Relaxed structures from a DFT study of the (211) twin boundary in monoclinic HfO2

They can include metastable forms and reference structures, such as a clean host or a free molecule. Learned potentials proposed many of the starting structures, and made any amorphous part.

One form of the boundary (64 Hf and 128 O atoms), relaxed in r2SCAN:
192
Lattice="7.4085 0 0 -0.7615 9.4533 0 -0.2435 1.992 31.7971" pbc="T T T"
O 4.252 5.591 0.219
Hf 0.374 7.544 0.469
O 5.541 0.335 0.637
Hf 4.364 7.797 0.619
O 0.563 1.729 0.673
O 0.442 5.401 0.72
O 2.422 7.208 1.238
O 3.043 1.355 1.285
Hf 5.9 4.797 1.344
O 5.483 2.795 1.35
Hf 2.505 5.085 1.516
O 6.017 7.015 1.767
O 0.482 8.693 2.264
Hf 4.743 1.198 2.408
Hf 1.338 1.433 2.542
O 1.754 3.466 2.54
O 4.195 4.897 2.634
O 4.063 8.513 2.725
O 6.656 4.518 3.215
O 6.788 0.872 3.252
O 1.68 5.954 3.294
Hf 2.146 7.922 3.499
Hf 6.108 8.182 3.593
O 3.009 0.663 3.733
O 4.82 2.378 4.235
Hf 0.96 4.32 4.284
Hf 4.965 4.652 4.491
O 1.083 2.184 4.603
O 5.341 6.614 4.594
O 0.445 8.211 4.753
O 3.038 4.045 5.088
Hf 6.541 1.603 5.328
O 5.123 9.097 5.293
Hf 3.125 1.872 5.436
O 2.86 7.574 5.413
O 6.637 3.819 5.612
O 1.104 5.577 5.981
Hf 4.653 7.614 6.62
O 4.677 5.329 6.689
Hf 1.167 7.859 6.689
O 6.635 7.122 6.847
O 0.1 0.965 6.888
O 4.77 1.819 6.892
O 1.972 9.722 6.906
O 2.215 2.807 7.034
Hf 2.723 4.805 7.091
Hf 6.808 5.143 7.209
O 2.898 7.023 7.956
O 1.091 5.173 8.33
Hf 3.232 1.583 8.415
O 6.696 3.359 8.407
O 5.156 8.69 8.422
Hf 6.689 1.17 8.606
O 3.29 3.782 8.919
O 0.55 7.893 8.923
O 5.808 5.867 9.132
O 1.236 1.722 9.339
O 4.957 1.877 9.702
Hf 5.161 4.032 9.691
Hf 1.108 3.813 9.797
Hf 2.231 7.415 9.984
Hf 6.238 7.628 10.138
O 2.422 9.614 10.051
O 6.179 9.737 10.609
O 1.9 5.524 10.717
O 6.864 3.859 10.898
O 4.165 7.883 11.004
Hf 1.525 0.843 11.329
O 2.034 2.915 11.422
O 4.398 4.447 11.447
O 0.703 8.093 11.467
Hf 4.119 10.033 11.457
O 6.204 6.485 12.053
Hf 2.672 4.557 12.532
O 5.603 2.205 12.586
O 2.441 10.191 12.589
Hf 6.076 4.21 12.737
O 2.606 6.614 12.886
O 0.731 1.138 13.194
O 0.6 4.829 13.244
Hf 4.546 7.195 13.232
O 4.934 9.182 13.197
Hf 0.573 6.98 13.342
O 4.444 5.01 13.821
O 2.552 3.292 14.209
Hf 6.447 1.303 14.338
Hf 2.452 1.089 14.51
O 6.271 7.111 14.521
O 1.269 8.549 14.499
O 6.383 3.423 14.704
O 4.405 1.645 15.179
O 3.822 7.517 15.16
O 1.294 6.076 15.275
Hf 0.896 4.095 15.398
Hf 4.297 3.79 15.563
O 0.809 1.834 15.663
O 5.594 9.611 16.134
Hf 2.106 7.655 16.234
Hf 5.507 7.35 16.399
O 5.11 5.369 16.522
O 2.582 3.928 16.637
O 1.998 9.8 16.618
O 0.02 8.022 17.093
O 5.135 2.897 17.298
O 0.133 4.335 17.276
Hf 3.951 10.356 17.287
Hf -0.043 10.142 17.46
O 3.852 8.154 17.588
O 1.96 6.435 17.976
Hf 5.83 4.465 18.455
O 1.47 2.264 18.6
Hf 1.858 4.25 18.565
O 5.804 6.616 18.553
O 5.672 10.307 18.603
O 3.798 4.832 18.911
Hf 0.328 7.235 19.06
O 3.962 1.254 19.208
O 0.801 9.24 19.211
Hf 3.732 6.888 19.265
O 0.2 4.96 19.745
Hf 2.284 1.413 20.34
O 5.7 3.353 20.33
O 2.005 6.998 20.35
O 4.37 8.53 20.375
Hf 4.878 10.602 20.468
O 2.238 3.562 20.793
O -0.46 7.586 20.899
O 4.503 5.921 21.08
O 0.225 1.708 21.188
O 3.981 1.832 21.746
Hf 0.165 3.818 21.659
Hf 4.173 4.03 21.813
Hf 5.296 7.632 22
Hf 1.242 7.414 22.107
O 1.447 9.568 22.095
O 5.168 9.724 22.458
O 0.595 5.578 22.665
O 5.854 3.552 22.874
O 3.113 7.664 22.878
Hf -0.285 10.275 23.191
O 1.248 2.755 23.375
O -0.292 8.086 23.39
Hf 3.171 9.862 23.382
O 5.313 6.273 23.467
O 3.506 4.423 23.841
Hf -0.405 6.303 24.588
Hf 3.68 6.64 24.706
O 4.189 8.638 24.763
O 4.432 1.724 24.892
O 1.634 9.626 24.905
O 6.304 10.48 24.909
O -0.231 4.323 24.95
Hf 5.237 3.587 25.108
O 1.726 6.117 25.108
Hf 1.751 3.831 25.177
O 5.3 5.868 25.816
O -0.234 7.626 26.185
O 3.544 3.871 26.384
Hf 3.279 9.573 26.361
O 1.281 2.348 26.504
Hf -0.138 9.842 26.469
O 3.366 7.4 26.709
O 5.959 3.235 27.044
O 1.062 4.831 27.203
O 5.32 9.261 27.194
Hf 1.439 6.793 27.306
Hf 5.444 7.125 27.513
O 1.584 9.067 27.562
O 3.394 10.782 28.064
Hf 0.295 3.264 28.205
Hf 4.258 3.523 28.298
O 4.723 5.491 28.503
O -0.384 10.573 28.546
O -0.253 6.928 28.582
O 2.341 2.932 29.072
O 2.209 6.548 29.163
O 4.65 7.979 29.257
Hf 5.066 10.012 29.255
Hf 1.66 10.247 29.389
O 5.921 2.752 29.533
O 0.387 4.43 30.03
Hf 3.899 6.36 30.281
O 0.921 8.65 30.447
Hf 0.503 6.648 30.453
O 3.36 10.09 30.512
O 3.981 4.237 30.559
O 5.962 6.044 31.077
O 5.84 9.716 31.124
Hf 2.04 3.648 31.178
O 0.862 11.11 31.16
Hf 6.03 3.901 31.328
O 2.151 5.855 31.578

One form of the boundary (60 Hf and 120 O atoms), relaxed in r2SCAN:
180
Lattice="7.4085 0 0 -0.7615 9.4533 0 3.2746 4.3634 29.8422" pbc="T T T"
O 4.699 0.887 0.206
O 4.549 4.476 0.342
O -0.417 5.964 0.413
Hf 0.006 7.929 0.461
O 0.874 0.746 0.678
Hf 4.02 8.212 0.659
O 2.755 2.453 1.066
Hf 6.292 4.43 1.523
O 6.331 2.269 1.642
Hf 2.834 4.644 1.572
O 3.248 6.619 1.74
O 5.709 8.008 1.767
O 0.917 4.047 2
Hf 4.39 1.687 2.175
Hf 0.988 2.002 2.379
O 0.767 7.622 2.361
O 3.175 9.113 2.36
O 4.496 3.934 2.825
O 6.42 5.52 3.44
O 2.712 1.887 3.456
Hf 2.439 7.456 3.495
O 6.989 9.807 3.488
Hf 6.495 7.723 3.632
O 2.474 5.329 3.947
O 5.185 1.341 4.011
O 7.634 2.964 4.189
O 4.496 7.173 4.323
Hf 4.544 5.055 4.738
Hf 0.54 4.848 4.943
O 0.736 7.053 4.889
Hf 6.833 1.257 5.116
Hf 3.477 1.477 5.217
O 2.511 8.775 5.22
O 6.199 8.622 5.589
O 4.117 3.315 5.777
O 1.609 1.232 5.997
O 6.262 5.338 5.985
Hf 4.238 8.063 6.329
O 3.451 6.153 6.522
Hf 0.792 8.487 6.517
O 4.247 10.262 6.502
O 6.814 2.621 6.58
O 1.205 4.467 6.968
Hf 5.12 2.594 7.703
Hf 1.039 2.26 7.825
O 7.181 9.713 7.886
O 7.695 7.174 8.021
O 5.068 7.875 8.042
O 2.327 8.725 8.032
O 4.947 4.571 8.071
O 2.992 2.781 8.229
Hf 6.886 5.31 8.231
Hf 2.965 5.071 8.3
O 6.826 3.029 8.931
O 4.19 10.728 9.305
O 1.171 5.028 9.508
Hf 0.676 8.781 9.49
O 3.438 6.552 9.631
Hf 4.093 8.512 9.599
O 1.351 1.501 9.831
O 6.165 5.662 10.167
O 3.655 4.069 10.329
O 6.045 9.094 10.319
Hf 3.279 2.108 10.428
Hf 6.682 1.777 10.634
O 2.371 9.287 10.688
O 7.969 7.571 11.19
Hf 4.421 5.636 11.329
Hf 7.868 5.377 11.42
O 7.402 3.409 11.626
O 4.97 1.971 11.704
O 4.34 7.782 11.671
O 2.376 5.968 12.197
O 2.509 2.352 12.286
Hf 6.298 8.343 12.381
O 6.713 10.375 12.38
Hf 2.295 8.106 12.515
O 6.204 6.148 12.657
O 4.33 4.469 13.154
Hf 8.227 2.539 13.404
Hf 4.214 2.251 13.576
O 8.003 8.265 13.637
O 3.035 9.703 13.572
O 8.144 4.663 13.682
O 6.164 2.856 14.2
O 5.524 8.637 14.25
Hf 2.677 5.251 14.3
O 3.092 7.243 14.285
Hf 6.096 4.999 14.451
O 2.567 3.045 14.702
O 7.355 10.772 15.14
Hf 3.825 8.818 15.391
Hf 7.244 8.566 15.542
O 4.398 5.179 15.593
O 6.83 6.573 15.557
O 3.758 10.961 15.642
O 1.918 5.551 16.205
O 1.777 9.154 16.16
O 6.886 4.113 16.271
Hf 5.707 11.565 16.266
Hf 1.694 11.277 16.438
O 5.591 9.347 16.688
O 3.717 7.669 17.185
Hf 7.627 5.71 17.327
O 3.208 3.441 17.462
Hf 3.624 5.474 17.461
O 7.545 7.848 17.646
O 7.413 11.465 17.556
O 4.952 11.845 18.138
O 5.582 6.035 18.171
O 2.52 10.407 18.216
Hf 2.054 8.44 18.422
Hf 5.5 8.18 18.514
O 1.953 6.246 18.652
O 7.551 4.53 19.154
Hf 3.24 12.04 19.208
Hf 6.643 11.708 19.414
O 3.877 4.722 19.523
O 6.267 9.748 19.514
O 3.756 8.154 19.675
O 8.57 12.316 20.011
Hf 5.829 5.305 20.244
O 6.484 7.264 20.211
O 8.75 8.788 20.334
Hf 9.246 5.035 20.352
O 5.732 3.089 20.538
O 3.095 10.788 20.911
Hf 6.956 8.746 21.542
Hf 3.036 8.507 21.611
O 6.93 11.035 21.613
O 7.595 5.092 21.811
O 4.854 5.942 21.8
O 2.227 6.643 21.821
O 4.975 9.245 21.771
O 2.741 4.103 21.956
Hf 8.882 11.557 22.018
Hf 4.801 11.222 22.139
O 8.717 9.35 22.874
O 5.675 3.555 23.34
Hf 9.13 5.33 23.325
O 6.47 7.664 23.32
O 3.108 11.196 23.263
Hf 5.683 5.753 23.513
O 8.313 12.585 23.845
O 3.659 8.479 23.858
O 5.805 10.501 24.065
O 3.723 5.194 24.253
O 7.41 5.041 24.622
Hf 6.444 12.34 24.625
Hf 3.089 12.56 24.726
Hf 9.381 8.969 24.899
O 9.186 6.764 24.953
Hf 5.377 8.762 25.105
O 5.426 6.643 25.519
O 2.288 10.853 25.653
O 4.736 12.476 25.831
O 7.447 8.488 25.895
Hf 3.427 6.094 26.211
Hf 7.483 6.36 26.348
O 2.933 4.009 26.354
O 3.501 8.297 26.402
O 7.209 11.93 26.386
O 5.425 9.882 27.017
O 6.747 4.704 27.482
O 9.155 6.195 27.481
Hf 8.934 11.814 27.463
Hf 5.531 12.13 27.667
O 9.005 9.77 27.842
O 4.212 5.809 28.075
O 6.674 7.198 28.102
O 3.59 11.548 28.2
Hf 7.088 9.172 28.27
Hf 3.629 9.387 28.319
O 7.167 11.364 28.777
Hf 5.902 5.605 29.183
O 9.048 13.071 29.164
Hf 9.915 5.888 29.381
O 10.339 7.853 29.429
O 5.372 9.341 29.501
O 5.222 12.93 29.636

One form of the boundary (60 Hf and 120 O atoms), relaxed in r2SCAN:
180
Lattice="7.4085 0 0 -0.7615 9.4533 0 2.8118 4.6948 29.8684" pbc="T T T"
O 4.7 0.891 0.199
O 4.55 4.471 0.337
O -0.422 5.962 0.407
Hf 0.008 7.927 0.476
O 0.869 0.746 0.678
Hf 4.033 8.213 0.659
O 2.745 2.458 1.062
Hf 6.288 4.434 1.522
O 6.328 2.274 1.643
Hf 2.832 4.642 1.571
O 3.263 6.614 1.735
O 5.715 8.008 1.78
O 0.911 4.049 2.026
Hf 4.387 1.688 2.166
O 3.181 9.116 2.346
Hf 0.968 1.997 2.378
O 0.769 7.624 2.365
O 4.494 3.937 2.819
O 2.695 1.881 3.439
O 6.427 5.52 3.44
Hf 2.453 7.46 3.481
O 6.975 9.803 3.498
Hf 6.498 7.736 3.667
O 2.482 5.326 3.939
O 5.174 1.364 4.005
O 0.234 2.945 4.225
O 4.512 7.172 4.35
Hf 4.54 5.052 4.726
Hf 0.561 4.839 4.897
O 0.75 7.059 4.878
Hf 6.807 1.238 5.131
O 2.554 8.782 5.144
Hf 3.445 1.47 5.196
O 6.209 8.64 5.655
O 4.062 3.312 5.764
O 6.253 5.233 5.961
O 1.605 1.166 6.065
Hf 4.212 8.056 6.408
O 3.475 6.153 6.53
Hf 0.917 8.479 6.526
O 4.219 10.278 6.48
O 6.795 2.529 6.656
O 1.183 4.429 6.942
Hf 5.003 2.591 7.684
O 7.655 6.985 7.755
O 2.596 8.566 7.75
Hf 0.985 2.181 7.928
O 4.848 4.583 8.046
Hf 6.827 5.117 8.095
O 7.426 9.573 8.105
O 2.892 2.799 8.242
O 5.138 8.025 8.2
Hf 2.868 5.078 8.319
O 6.675 3.113 8.91
Hf 6.87 8.073 9.307
O 4.024 10.831 9.301
O 1.054 5.064 9.516
O 3.285 6.633 9.594
Hf 3.674 8.637 9.601
O 1.109 1.864 9.944
O 6.123 6.064 9.963
O 3.574 4.185 10.299
O 5.624 9.235 10.435
Hf 3.058 2.184 10.459
Hf 6.49 1.936 10.667
O 2.26 9.505 10.77
O 7.738 7.745 11.173
Hf 4.201 5.778 11.343
Hf 7.714 5.524 11.393
O 7.092 3.618 11.663
O 4.069 7.861 11.723
O 4.763 2.117 11.751
O 2.176 6.105 12.162
O 2.29 2.588 12.309
Hf 6.048 8.512 12.447
O 6.515 10.536 12.403
Hf 2.06 8.31 12.494
O 5.994 6.265 12.574
O 4.109 4.65 13.175
Hf 8.003 2.711 13.423
Hf 3.988 2.424 13.584
O 7.751 8.4 13.647
O 2.761 9.875 13.608
O 7.935 4.848 13.687
O 5.937 3.032 14.221
Hf 2.452 5.429 14.308
O 2.842 7.415 14.297
O 5.265 8.788 14.276
Hf 5.903 5.166 14.44
O 2.331 3.222 14.734
O 7.128 10.926 15.135
Hf 3.556 8.982 15.428
O 4.194 5.361 15.593
O 6.617 6.733 15.571
Hf 7.007 8.719 15.56
O 3.522 11.116 15.648
O 1.708 5.748 16.222
O 1.524 9.3 16.182
O 6.698 4.273 16.26
Hf 5.471 11.724 16.284
Hf 1.456 11.437 16.445
O 5.35 9.498 16.693
O 3.465 7.883 17.294
Hf 3.411 5.636 17.422
Hf 7.398 5.838 17.375
O 2.944 3.612 17.465
O 7.169 11.56 17.559
O 7.283 8.043 17.706
O 5.39 6.287 18.146
O 4.696 12.031 18.117
O 2.367 10.53 18.206
Hf 5.258 8.37 18.526
Hf 1.745 8.624 18.476
O 1.72 6.403 18.695
O 7.199 4.643 19.098
Hf 2.969 12.212 19.201
O 3.835 4.913 19.433
Hf 6.401 11.964 19.409
O 5.885 9.963 19.569
O 3.336 8.084 19.905
O 8.35 12.284 19.924
Hf 5.785 5.511 20.268
O 6.174 7.515 20.275
O 8.405 9.084 20.353
O 5.435 3.317 20.567
Hf 2.589 6.075 20.561
O 2.784 11.035 20.959
Hf 6.591 9.07 21.549
O 6.567 11.349 21.627
O 4.321 6.123 21.668
O 2.033 4.575 21.763
Hf 2.631 9.031 21.773
O 4.611 9.565 21.822
Hf 8.474 11.967 21.94
O 6.863 5.582 22.118
O 1.803 7.163 22.113
Hf 4.456 11.557 22.185
O 8.275 9.719 22.927
O 2.664 11.619 23.212
Hf 8.542 5.669 23.343
O 5.984 7.995 23.338
O 5.24 3.87 23.388
Hf 5.247 6.092 23.461
O 7.854 12.982 23.803
O 3.206 8.915 23.908
O 5.397 10.836 24.104
O 3.25 5.508 24.213
O 6.905 5.366 24.724
Hf 6.014 12.678 24.673
Hf 2.652 12.91 24.738
O 8.709 7.089 24.99
Hf 8.897 9.309 24.972
Hf 4.919 9.096 25.143
O 4.947 6.976 25.519
O 9.225 11.203 25.643
O 6.977 8.822 25.93
O 4.285 12.784 25.864
Hf 2.961 6.412 26.202
O 2.484 4.345 26.37
Hf 7.006 6.688 26.387
O 3.032 8.628 26.428
O 6.764 12.267 26.43
O 4.965 10.211 27.05
O 6.278 5.032 27.522
O 8.69 6.524 27.504
Hf 8.49 12.151 27.49
Hf 5.072 12.46 27.702
O 8.548 10.099 27.842
O 3.744 6.14 28.089
O 6.196 7.534 28.134
O 3.131 11.874 28.225
Hf 6.627 9.506 28.298
Hf 3.17 9.714 28.346
O 6.714 11.69 28.807
Hf 5.426 5.935 29.209
O 8.59 13.402 29.191
Hf 9.451 6.221 29.392
O 9.881 8.186 29.461
O 4.908 9.677 29.532
O 4.758 13.257 29.669
